Relaxed structures from a DFT study of interstitial H near the interface of amorphous Al2O3 on amorphous InGaZn4O7

They can include metastable forms and reference structures, such as a clean host or a free molecule. Learned potentials proposed many of the starting structures, and made any amorphous part.

A periodic cell (Al52Ga11HIn11O155Zn44, charge -1), relaxed in r2SCAN:
274
Lattice="11 0 0 0 11 0 0 0 25.5228" pbc="T T T"
Al 3.626 1.319 0.045
Zn 3.601 4.348 0.104
Zn 0.551 1.303 0.189
O 5.544 3.874 0.175
Zn 2.356 6.824 0.232
O 8.546 7.73 0.18
Al 10.667 4.584 0.394
Zn 5.072 8.63 0.357
Ga 6.648 0.48 0.516
Zn 10.515 7.876 0.506
O 6.994 9.709 0.59
In 7.526 5.797 0.666
O 3.189 8.775 0.786
Zn 8.623 2.286 1.433
O 5.982 7.185 1.422
O 2.991 5.574 1.485
O 3.962 1.837 1.711
O 10.428 1.537 1.841
O 6.878 1.338 2.13
O 7.759 3.952 2.087
In 7.729 8.435 2.124
O 10.83 4.478 2.185
O 0.812 7.597 2.152
In 5.71 3.169 2.288
Zn 4.454 6.517 2.407
Zn 1.338 5.73 2.581
O 8.638 6.579 2.585
Zn 2.334 8.85 2.602
Zn 10.722 10.87 2.791
O 9.522 9.356 2.963
O 1.675 10.65 3.041
Ga 3.047 0.931 3.059
Zn 0.328 2.766 3.173
O 4.879 4.863 3.331
In 8.938 4.804 3.65
Zn 10.457 7.684 3.583
O 3.78 7.902 3.638
O 6.939 9.569 3.663
O 2.16 2.417 3.807
O 4.399 10.969 3.84
Zn 6.306 0.602 3.856
O 5.485 2.496 4.393
O 1.946 5.461 4.453
Zn 5.248 8.951 4.451
Ga 8.642 10.014 4.602
O 10.199 3.349 4.726
In 3.42 3.841 4.665
O 10.286 0.159 4.792
Zn 5.739 5.744 4.842
O 0.912 8.369 4.893
O 9.941 6.291 5.052
Zn 2.594 7.298 5.092
Zn 1.025 10.316 5.208
O 7.56 5.004 5.291
O 7.671 0.437 5.357
O 6.349 7.375 5.584
Zn 4.302 0.524 5.713
In 0.377 4.822 5.754
O 8.921 8.634 5.792
Zn 9.444 1.582 5.906
Ga 8.126 6.857 5.921
O 4.641 4.654 6.1
O 2.445 0.236 6.18
In 6.452 3.235 6.181
O 5.078 9.761 6.215
In 10.74 7.955 6.641
O 1.842 3.581 6.651
O 3.271 7.734 6.841
Zn 6.659 10.798 6.918
O 5.408 1.459 7.047
Zn 1.536 1.652 7.017
O 8.206 2.467 7.141
Zn 5.364 8.157 7.258
O 0.586 6.163 7.433
Zn 2.821 9.602 7.421
O 0.776 9.508 7.482
O 10.719 1.499 7.583
O 8.754 6.904 7.74
Zn 4.684 5.117 7.983
O 6.255 4.041 8.21
Zn 2.36 6.793 8.226
O 6.77 9.61 8.433
Zn 9.71 2.878 8.535
Ga 1.986 3.839 8.515
O 5.595 6.758 8.547
Zn 4.249 1.192 8.583
Zn 0.056 10.866 8.637
Zn 7 2.348 8.783
O 2.569 2.118 8.868
Zn 7.298 5.632 8.859
Zn 10.246 5.73 8.939
O 3.862 10.306 8.924
O 3.118 5.131 9.125
In 8.366 8.516 9.183
O 8.794 4.483 9.334
O 0.4 4.013 9.399
O 9.524 10.168 9.686
O 2.365 7.746 9.843
O 5.7 1.403 9.937
O 8.563 2.058 10.062
Zn 5.702 10.234 10.072
O 10.421 7.171 10.226
O 1.178 10.99 10.248
O 7.525 7.079 10.428
Zn 5.518 7.282 10.406
In 2.852 9.622 10.695
Ga 8.561 0.392 10.823
In 2.154 1.715 10.969
Ga 1.068 7.283 11.03
Ga 8.42 3.699 11.099
Zn 3.462 5.123 11.239
O 6.599 3.938 11.337
O 4.77 8.851 11.251
O 7.19 10.351 11.333
Ga 5.409 2.504 11.379
Zn 0.406 4.424 11.359
Zn 10.793 10.023 11.406
O 3.701 3.201 11.45
Zn 8.974 6.958 11.743
O 3.493 0.331 11.811
O 9.604 4.965 11.826
O 1.694 5.794 12.026
O 4.936 6.153 11.953
O 1.189 8.829 12.015
O 0.735 2.695 12.138
O 9.785 0.461 12.174
O 9.392 8.674 12.613
O 8.451 2.663 12.848
Zn 6.471 5.327 12.785
Zn 4.735 7.86 12.996
Zn 7.719 9.571 13.021
O 5.649 1.65 13.107
Ga 10.189 2.027 13.122
Al 4.14 0.551 13.41
O 8.006 6.26 13.614
Zn 10.999 8.598 13.659
Zn 9.673 5.313 13.789
O 3.006 7.551 13.871
Al 1.994 6.094 14.015
Ga 7.12 2.447 14.094
Zn 1.599 2.71 14.112
Zn 4.341 3.282 14.129
O 6.338 8.319 14.114
O 2.757 4.461 14.201
O 0.2 6.699 14.191
O 3.22 1.692 14.279
O 6.207 4.101 14.345
O 4.23 9.997 14.316
O 0.236 1.254 14.363
O 10.513 3.735 14.355
O 7.192 10.632 14.585
O 1.23 9.626 14.777
Al 2.853 8.94 14.942
Al 7.577 7.324 14.997
Al 5.773 9.767 15.271
Al 0.349 10.989 15.49
O 7.831 1.887 15.714
O 9.079 7.828 15.848
O 1.78 6.014 15.926
O 9.7 10.416 15.908
Al 8.109 0.168 15.96
Al 0.17 6.766 16.037
Al 10.762 3.796 16.077
Al 2.922 4.492 16.145
Al 5.897 4.791 16.099
O 4.332 5.715 16.062
O 1.49 3.262 16.188
O 4.646 3.279 16.18
O 6.819 6.385 16.249
O 5.358 0.179 16.526
O 10.111 5.435 16.544
O 3.195 8.495 16.593
O 6.362 8.904 16.714
O 0.89 0.502 16.994
O 7.422 4.172 17.01
Al 9.758 8.991 16.978
Al 4.879 1.797 17.121
O 0.37 8.236 17.074
O 9.848 2.87 17.19
Al 1.611 1.965 17.427
Al 8.018 2.525 17.462
Al 8.591 5.386 17.548
Al 3.551 6.476 17.507
O 7.753 10.997 17.711
O 3.28 1.576 17.828
Al 6.455 7.477 17.841
O 2.951 4.751 17.934
Al 1.981 8.772 17.871
Al 6.046 10.273 17.99
O 6.295 2.255 18.164
O 5.076 6.545 18.487
O 7.865 6.644 18.565
O 2.455 7.267 18.65
O 9.505 9.455 18.678
O 1.039 2.886 18.819
O 2.234 10.192 18.873
O 8.815 1.922 19.08
Al 10.231 3.072 19.087
H 4.865 4.149 19.127
O 9.294 4.617 19.071
O 5.997 8.845 19.1
Al 8.937 0.156 19.237
O 5.042 0.193 19.301
Al 3.294 0.715 19.418
Al 2.464 4.037 19.467
Al 6.05 3.199 19.631
O 1.162 5.236 20.087
Al 5.257 5.704 20.058
Al 10.038 8.549 20.084
O 3.388 2.584 20.204
O 6.785 4.711 20.212
Al 8.33 5.648 20.176
O 0.763 8.43 20.181
O 10.68 0.24 20.296
Al 2.045 6.918 20.345
Al 1.216 10.152 20.422
O 9.439 7.011 20.49
O 7.738 10.86 20.55
Al 5.039 8.571 20.571
O 3.604 5.438 20.68
Al 6.058 0.363 20.808
O 2.435 0.315 20.947
O 5.82 2.123 21.038
O 10.582 3.012 20.951
O 3.316 8.268 21.004
O 5.829 7.068 21.185
Al 0.58 4.362 21.477
O 5.307 9.967 21.637
Al 10.766 1.412 21.706
O 9.478 9.194 21.654
Al 4.181 2.568 21.811
O 8.478 5.589 22.072
O 2.144 3.797 22.183
O 1.82 6.598 22.161
Al 9.048 7.332 22.204
Al 8.38 10.503 22.221
O 9.235 1.13 22.54
Al 3.284 5.299 22.538
O 0.889 10.084 22.487
Al 2.317 0.29 22.697
O 3.967 1.12 22.841
O 4.698 4.017 22.807
Al 2.97 8.043 22.762
O 6.816 0.358 22.985
O 1.047 1.621 23.029
O 10.8 4.797 23.036
O 7.621 7.923 23.007
Al 5.972 7.18 23.052
O 4.201 6.806 23.205
O 10.424 7.516 23.323
O 7.565 3.38 23.398
Al 8.961 4.595 23.386
Al 5.062 10.557 23.368
Al 10.584 9.327 23.462
O 3.26 9.802 23.518
Al 7.902 1.661 23.562
Al 0.786 6.36 23.678
Al 1.623 3.275 23.85
O 8.922 9.955 23.915
Al 6.029 4.184 23.977
O 5.756 8.858 24.089
O 2.315 5.132 24.194
O 6.531 5.846 24.192
O 1.9 7.862 24.225
Al 7.677 8.862 24.557
O 3.005 2.727 24.818
Al 2.098 9.526 25.035
O 5.051 0.376 25.109
O 0.391 3.162 25.186
O 9.06 4.718 25.172
O 0.27 9.527 25.182
O 8.013 1.472 25.29
O 2.18 0.289 25.494
O 0.338 6.141 25.466

A periodic cell (Al52Ga11HIn11O155Zn44, charge -1), relaxed in r2SCAN:
274
Lattice="11 0 0 0 11 0 0 0 25.5228" pbc="T T T"
O 2.195 0.266 0.029
Al 3.627 1.341 0.03
Zn 3.618 4.316 -0.002
O 5.479 3.667 0.075
Zn 0.626 1.36 0.212
O 8.61 7.774 0.242
Zn 2.38 6.859 0.254
Al 10.681 4.597 0.368
Zn 5.132 8.575 0.355
Ga 6.651 0.487 0.495
Zn 10.563 7.899 0.48
O 7.024 9.724 0.583
In 7.619 5.856 0.781
O 3.219 8.766 0.764
Zn 8.636 2.294 1.398
O 3.029 5.553 1.429
O 6.022 7.308 1.605
O 3.955 1.839 1.704
O 10.454 1.563 1.844
O 6.892 1.355 2.108
O 7.795 3.977 2.075
O 0.85 7.606 2.136
In 5.714 3.184 2.193
O 10.864 4.486 2.16
In 7.765 8.508 2.152
Zn 4.457 6.524 2.391
Zn 1.382 5.724 2.552
O 8.695 6.617 2.65
Zn 2.372 8.863 2.582
Zn 10.719 10.905 2.793
Ga 3.063 0.933 3.045
O 9.559 9.377 3.002
O 1.684 10.65 3.052
Zn 0.354 2.785 3.17
O 4.908 4.867 3.296
Zn 10.479 7.674 3.562
O 3.783 7.912 3.643
In 8.966 4.803 3.665
O 6.975 9.632 3.7
O 2.175 2.409 3.82
O 4.411 10.98 3.841
Zn 6.326 0.644 3.853
O 5.512 2.52 4.36
O 1.974 5.455 4.435
Zn 5.274 8.959 4.421
In 3.473 3.835 4.615
Ga 8.671 10.04 4.641
O 10.229 3.365 4.727
O 10.315 0.181 4.81
Zn 5.773 5.746 4.803
O 0.931 8.378 4.894
O 9.968 6.308 5.083
Zn 2.613 7.297 5.09
Zn 1.077 10.328 5.117
O 7.582 5.005 5.291
O 7.7 0.475 5.385
O 6.373 7.376 5.564
Zn 4.295 0.501 5.714
In 0.414 4.832 5.755
O 8.931 8.658 5.84
Zn 9.455 1.596 5.923
Ga 8.147 6.864 5.92
O 4.658 4.668 6.073
O 2.436 0.21 6.198
In 6.461 3.237 6.168
O 5.095 9.751 6.204
In 10.768 7.962 6.632
O 1.842 3.571 6.671
O 3.276 7.72 6.851
Zn 6.661 10.802 6.91
O 5.4 1.463 7.032
Zn 1.532 1.646 7.009
O 8.221 2.497 7.153
Zn 5.357 8.14 7.226
O 0.597 6.162 7.448
Zn 2.81 9.586 7.433
O 10.724 1.486 7.608
O 0.801 9.434 7.596
O 8.743 6.884 7.75
Zn 4.684 5.128 7.953
O 6.25 4.046 8.201
Zn 2.354 6.8 8.247
O 6.777 9.638 8.443
Zn 9.721 2.881 8.546
Ga 1.987 3.831 8.525
O 5.602 6.763 8.536
Zn 4.248 1.189 8.57
Zn 0.06 10.852 8.65
Zn 7.005 2.36 8.779
Zn 7.304 5.63 8.841
O 2.575 2.115 8.897
Zn 10.253 5.731 8.943
O 3.862 10.304 8.925
O 3.132 5.119 9.127
In 8.361 8.513 9.15
O 8.798 4.486 9.347
O 0.407 4.008 9.421
O 9.521 10.152 9.704
O 5.698 1.411 9.926
O 2.405 7.707 9.892
O 8.57 2.056 10.07
Zn 5.705 10.24 10.071
O 10.44 7.153 10.252
O 1.173 10.983 10.273
O 7.53 7.092 10.426
Zn 5.523 7.292 10.392
In 2.851 9.617 10.688
Ga 8.561 0.388 10.822
In 2.152 1.711 10.984
Ga 8.425 3.694 11.101
Ga 1.081 7.271 11.059
Zn 3.467 5.128 11.208
O 6.602 3.921 11.338
O 4.774 8.856 11.25
Ga 5.411 2.49 11.378
Zn 0.41 4.41 11.376
Zn 10.787 10 11.41
O 7.171 10.389 11.357
O 3.709 3.204 11.519
Zn 8.979 6.959 11.735
O 3.496 0.324 11.809
O 9.607 4.951 11.84
O 4.936 6.154 11.941
O 1.7 5.776 12.048
O 1.191 8.822 12.041
O 9.775 0.439 12.191
O 0.724 2.673 12.161
O 9.395 8.662 12.643
Zn 6.466 5.319 12.763
O 8.445 2.656 12.872
Zn 4.732 7.857 12.978
Zn 7.736 9.594 13.016
O 5.631 1.64 13.117
Ga 10.176 2.002 13.132
Al 4.124 0.542 13.411
O 7.997 6.247 13.599
Zn 0.007 8.596 13.685
Zn 9.66 5.292 13.792
O 3.005 7.54 13.872
Zn 4.297 3.276 14.04
Al 1.994 6.079 14.019
Ga 7.101 2.439 14.103
Zn 1.566 2.693 14.142
O 6.341 8.342 14.091
O 2.71 4.434 14.22
O 0.208 6.682 14.21
O 3.187 1.669 14.28
O 6.169 4.088 14.319
O 4.225 9.993 14.33
O 0.195 1.254 14.416
O 10.512 3.73 14.382
O 7.202 10.663 14.591
O 1.234 9.632 14.827
Al 2.855 8.927 14.939
Al 7.566 7.327 14.961
Al 5.789 9.778 15.247
Al 0.358 0.001 15.551
O 7.788 1.908 15.749
O 9.056 7.816 15.827
O 9.7 10.421 15.941
Al 8.122 0.201 15.965
Al 5.877 4.791 16.044
O 4.319 5.7 16.001
O 1.795 6.01 15.972
Al 0.162 6.724 16.04
O 4.572 3.254 16.138
Al 10.742 3.769 16.103
Al 2.941 4.443 16.139
O 1.478 3.253 16.249
O 6.784 6.393 16.202
O 5.313 0.177 16.546
O 10.089 5.416 16.563
O 3.178 8.428 16.587
O 6.405 8.929 16.683
O 7.384 4.166 16.956
Al 9.719 8.969 16.964
O 0.892 0.53 17.06
Al 4.817 1.8 17.102
O 0.324 8.202 17.063
O 9.836 2.853 17.234
Al 3.505 6.487 17.419
Al 1.599 1.999 17.529
Al 7.936 2.54 17.523
Al 8.535 5.379 17.518
O 7.724 0.066 17.715
Al 6.403 7.477 17.784
Al 1.917 8.664 17.832
O 3.267 1.538 17.933
O 3.046 4.725 17.928
Al 6.071 10.281 17.974
O 6.142 2.36 18.199
O 5.019 6.551 18.422
O 7.77 6.611 18.53
O 2.408 7.203 18.625
O 9.455 9.457 18.653
O 2.216 10.045 18.847
O 1.074 2.941 18.921
O 5.929 8.849 19.038
O 8.759 1.93 19.105
Al 10.184 3.082 19.098
O 9.178 4.593 19.06
Al 8.922 0.167 19.239
O 5.086 0.173 19.333
Al 3.322 0.364 19.266
Al 2.509 4.189 19.5
Al 5.718 3.107 19.729
O 6.46 4.698 20.018
O 3.917 3.079 20.11
O 1.118 5.301 20.061
Al 8.188 5.614 20.136
Al 5.205 5.953 20.088
O 0.696 8.417 20.139
Al 9.965 8.538 20.061
O 10.651 0.256 20.261
Al 2.006 6.966 20.336
O 9.264 7.041 20.429
Al 1.169 10.145 20.43
O 3.579 5.555 20.627
Al 5.022 8.673 20.562
O 7.743 10.82 20.554
O 2.426 0.43 20.8
Al 6.099 0.37 20.896
O 10.508 3.034 20.939
O 3.288 8.338 20.971
O 5.862 7.225 21.124
O 5.89 2.095 21.167
Al 0.551 4.365 21.416
Al 10.724 1.433 21.674
O 9.478 9.183 21.654
O 5.269 10.01 21.654
Al 4.22 2.6 21.872
O 2.146 3.754 22.031
O 8.577 5.459 21.969
O 1.832 6.617 22.133
Al 9.047 7.246 22.183
Al 8.392 10.509 22.236
O 0.921 10.068 22.356
O 9.22 1.135 22.539
Al 3.273 5.293 22.509
H 6.277 5.37 22.51
Al 2.325 0.307 22.599
Al 2.998 8.046 22.744
O 3.929 1.123 22.801
O 1.034 1.61 22.942
O 4.554 3.974 22.932
O 6.822 0.352 22.969
O 10.861 4.745 23.022
O 4.206 6.789 23.142
Al 6.016 6.941 23.055
O 7.657 7.699 23.112
O 10.461 7.47 23.246
O 7.584 3.416 23.43
Al 9.022 4.538 23.366
Al 10.591 9.289 23.376
Al 5.071 10.524 23.403
O 3.245 9.819 23.49
Al 7.872 1.692 23.556
Al 0.831 6.347 23.666
Al 1.565 3.286 23.771
Al 6.039 4.359 23.916
O 8.911 9.889 23.879
O 2.278 5.088 24.107
O 5.788 8.877 24.078
O 1.945 7.843 24.21
Al 7.675 8.805 24.56
O 6.341 5.96 24.676
O 2.863 2.687 24.822
Al 2.125 9.531 25.016
O 5.048 0.392 25.086
O 0.315 3.152 25.118
O 9.091 4.791 25.138
O 0.297 9.514 25.072
O 8.039 1.45 25.271
O 0.38 6.15 25.451

A periodic cell (Al52Ga11HIn11O155Zn44, net moment 1 μB), relaxed in r2SCAN:
274
Lattice="11 0 0 0 11 0 0 0 25.5228" pbc="T T T"
Zn 3.549 4.404 0.042
Al 3.608 1.358 0.054
Zn 0.534 1.276 0.199
O 5.478 3.865 0.172
O 8.557 7.765 0.179
Al 10.654 4.612 0.353
Zn 2.246 6.982 0.379
Zn 10.514 7.917 0.419
Zn 5.086 8.643 0.379
Ga 6.636 0.503 0.509
In 7.546 5.831 0.649
O 6.982 9.728 0.582
O 3.203 8.846 0.785
Zn 8.607 2.303 1.428
O 2.984 5.61 1.441
O 6.006 7.203 1.437
O 3.947 1.865 1.713
O 10.426 1.557 1.823
O 6.865 1.369 2.119
O 7.753 3.99 2.058
O 10.863 4.467 2.124
O 0.863 7.612 2.081
In 7.743 8.457 2.124
In 5.688 3.197 2.275
Zn 4.456 6.522 2.388
Zn 1.349 5.712 2.583
O 8.704 6.608 2.57
Zn 2.356 8.902 2.629
Zn 10.723 10.901 2.813
O 9.534 9.374 2.956
O 1.67 10.681 3.038
Ga 3.045 0.95 3.062
Zn 0.333 2.779 3.164
O 4.861 4.88 3.329
Zn 10.471 7.682 3.521
In 8.93 4.822 3.642
O 3.787 7.912 3.623
O 6.945 9.585 3.657
Zn 6.309 0.623 3.849
O 2.156 2.434 3.809
O 4.402 10.98 3.826
O 5.483 2.513 4.386
O 1.943 5.465 4.446
Zn 5.254 8.961 4.446
Ga 8.643 10.019 4.604
O 10.195 3.371 4.695
In 3.42 3.846 4.675
O 10.282 0.17 4.797
Zn 5.728 5.758 4.84
O 0.914 8.371 4.841
O 9.948 6.302 5.046
Zn 2.599 7.303 5.077
Zn 1.01 10.315 5.246
O 7.554 5.019 5.276
O 7.666 0.443 5.355
O 6.349 7.389 5.572
Zn 4.31 0.542 5.698
In 0.373 4.824 5.751
O 8.918 8.643 5.798
Zn 9.436 1.579 5.914
Ga 8.123 6.866 5.917
O 4.644 4.663 6.102
O 2.455 0.254 6.171
In 6.454 3.244 6.178
O 5.06 9.766 6.212
In 10.749 7.943 6.6
O 1.842 3.587 6.652
O 3.268 7.73 6.83
Zn 6.65 10.8 6.912
O 5.413 1.466 7.042
Zn 1.538 1.657 7.017
O 8.213 2.482 7.135
Zn 5.367 8.159 7.251
O 0.586 6.166 7.43
O 0.781 9.521 7.42
Zn 2.852 9.61 7.391
O 10.723 1.495 7.584
O 8.748 6.893 7.734
Zn 4.689 5.12 7.985
O 6.259 4.042 8.209
Zn 2.36 6.797 8.222
O 6.769 9.61 8.425
Zn 9.72 2.877 8.535
Ga 1.989 3.841 8.516
O 5.602 6.761 8.539
Zn 4.251 1.19 8.574
Zn 0.066 10.848 8.622
Zn 7.006 2.349 8.778
Zn 7.309 5.629 8.849
O 2.578 2.124 8.88
Zn 10.253 5.729 8.94
O 3.865 10.304 8.917
O 3.123 5.131 9.129
In 8.363 8.508 9.163
O 8.802 4.477 9.336
O 0.407 4.011 9.406
O 9.535 10.149 9.678
O 2.358 7.741 9.843
O 5.705 1.395 9.929
O 8.573 2.047 10.059
Zn 5.707 10.23 10.067
O 10.43 7.159 10.239
O 1.178 10.975 10.241
O 7.534 7.075 10.424
Zn 5.529 7.281 10.397
In 2.855 9.614 10.682
Ga 8.572 0.378 10.809
In 2.152 1.704 10.97
Ga 1.075 7.273 11.042
Ga 8.431 3.685 11.095
Zn 3.469 5.115 11.219
O 4.773 8.846 11.244
O 6.609 3.912 11.335
O 7.197 10.348 11.33
Ga 5.418 2.482 11.377
Zn 0.416 4.405 11.366
Zn 10.798 9.997 11.398
O 3.714 3.192 11.503
Zn 8.983 6.95 11.737
O 3.489 0.32 11.808
O 9.613 4.945 11.83
O 4.942 6.142 11.941
O 1.702 5.779 12.031
O 1.197 8.819 12.033
O 9.785 0.432 12.176
O 0.731 2.671 12.152
O 9.404 8.653 12.638
Zn 6.474 5.309 12.762
O 8.457 2.647 12.867
Zn 4.74 7.847 12.977
Zn 7.744 9.581 13.013
O 5.642 1.629 13.114
Ga 10.188 1.992 13.123
Al 4.128 0.537 13.408
O 8.005 6.235 13.601
Zn 0.016 8.591 13.68
Zn 9.668 5.28 13.783
O 3.009 7.534 13.86
Zn 4.313 3.27 14.044
Al 1.999 6.076 14.006
Ga 7.116 2.427 14.1
Zn 1.577 2.689 14.136
O 6.345 8.32 14.099
O 2.726 4.434 14.208
O 0.212 6.673 14.206
O 3.201 1.667 14.285
O 6.188 4.077 14.322
O 4.233 9.985 14.321
O 0.209 1.245 14.404
O 10.523 3.725 14.382
O 7.214 10.636 14.594
O 1.242 9.624 14.825
Al 2.863 8.92 14.927
Al 7.579 7.312 14.965
Al 5.792 9.759 15.246
Al 0.371 10.998 15.546
O 7.801 1.891 15.749
O 9.058 7.82 15.834
Al 8.134 0.183 15.963
Al 5.895 4.777 16.046
O 4.348 5.703 15.993
O 1.811 6.011 15.962
Al 0.172 6.716 16.036
O 9.718 10.418 15.951
O 4.588 3.253 16.14
Al 10.752 3.771 16.102
Al 2.956 4.448 16.125
O 1.491 3.259 16.244
O 6.833 6.371 16.231
O 5.326 0.159 16.542
O 10.098 5.415 16.577
O 3.193 8.418 16.575
O 6.373 8.899 16.694
O 7.391 4.15 16.977
Al 9.732 8.963 16.97
O 0.908 0.535 17.052
Al 4.831 1.785 17.086
O 0.335 8.192 17.059
O 9.848 2.855 17.236
Al 3.52 6.499 17.399
Al 1.613 2.001 17.518
Al 7.955 2.525 17.517
Al 8.536 5.375 17.531
O 7.738 0.021 17.712
Al 6.429 7.459 17.796
Al 1.926 8.656 17.812
O 3.281 1.537 17.926
O 3.062 4.737 17.912
Al 6.079 10.247 17.968
O 6.158 2.328 18.191
O 5.032 6.55 18.427
O 7.787 6.603 18.576
O 2.43 7.207 18.618
O 9.467 9.416 18.673
O 2.208 10.036 18.829
O 1.089 2.943 18.916
O 8.774 1.902 19.096
Al 10.191 3.07 19.094
O 9.172 4.574 19.083
O 5.981 8.821 19.073
Al 8.935 0.137 19.236
Al 3.32 0.343 19.237
O 5.079 0.128 19.312
Al 2.506 4.191 19.466
Al 5.735 3.095 19.704
O 3.937 3.114 20.083
O 6.455 4.686 20.053
O 1.138 5.305 20.053
Al 5.196 5.933 20.076
O 0.716 8.405 20.145
Al 9.984 8.488 20.078
O 10.672 0.26 20.244
Al 8.186 5.599 20.163
Al 2.024 6.972 20.325
Al 1.171 10.143 20.41
O 9.325 6.974 20.499
O 7.738 10.793 20.542
O 3.572 5.587 20.629
Al 5.041 8.647 20.569
Al 6.093 0.346 20.844
O 2.443 0.425 20.781
O 10.523 3.04 20.94
O 3.308 8.348 20.97
O 5.889 2.066 21.133
O 5.856 7.159 21.191
Al 0.572 4.374 21.404
O 9.515 9.191 21.65
Al 10.728 1.431 21.656
O 5.291 9.993 21.66
Al 4.243 2.639 21.83
O 2.191 3.758 22.023
O 8.396 5.476 22.048
O 1.836 6.653 22.134
Al 9.028 7.229 22.23
Al 8.38 10.472 22.219
O 0.947 10.072 22.35
O 9.213 1.1 22.485
Al 3.283 5.345 22.498
Al 2.343 0.322 22.572
Al 2.968 8.08 22.743
O 3.943 1.167 22.778
O 4.69 4.085 22.813
O 1.054 1.62 22.927
O 6.831 0.323 23.005
O 10.835 4.851 22.951
O 7.634 7.899 23.026
Al 5.962 7.214 23.091
O 4.2 6.837 23.154
Al 8.992 4.453 23.341
O 10.438 7.501 23.291
O 7.482 3.355 23.412
Al 10.598 9.318 23.354
Al 5.069 10.579 23.386
O 3.253 9.855 23.485
Al 7.916 1.657 23.561
Al 1.639 3.272 23.74
Al 0.824 6.362 23.654
O 8.946 9.946 23.894
H 10.029 2.896 24.046
Al 6.008 4.211 24.008
O 2.277 5.086 24.082
O 5.752 8.871 24.089
O 6.477 5.88 24.236
O 1.938 7.87 24.23
Al 7.689 8.887 24.556
O 2.949 2.74 24.802
Al 2.119 9.572 25.007
O 5.038 0.426 25.086
O 0.314 3.144 25.061
O 9.058 4.772 25.124
O 0.29 9.562 25.073
O 8.033 1.454 25.29
O 0.35 6.152 25.429
O 2.174 0.316 25.514
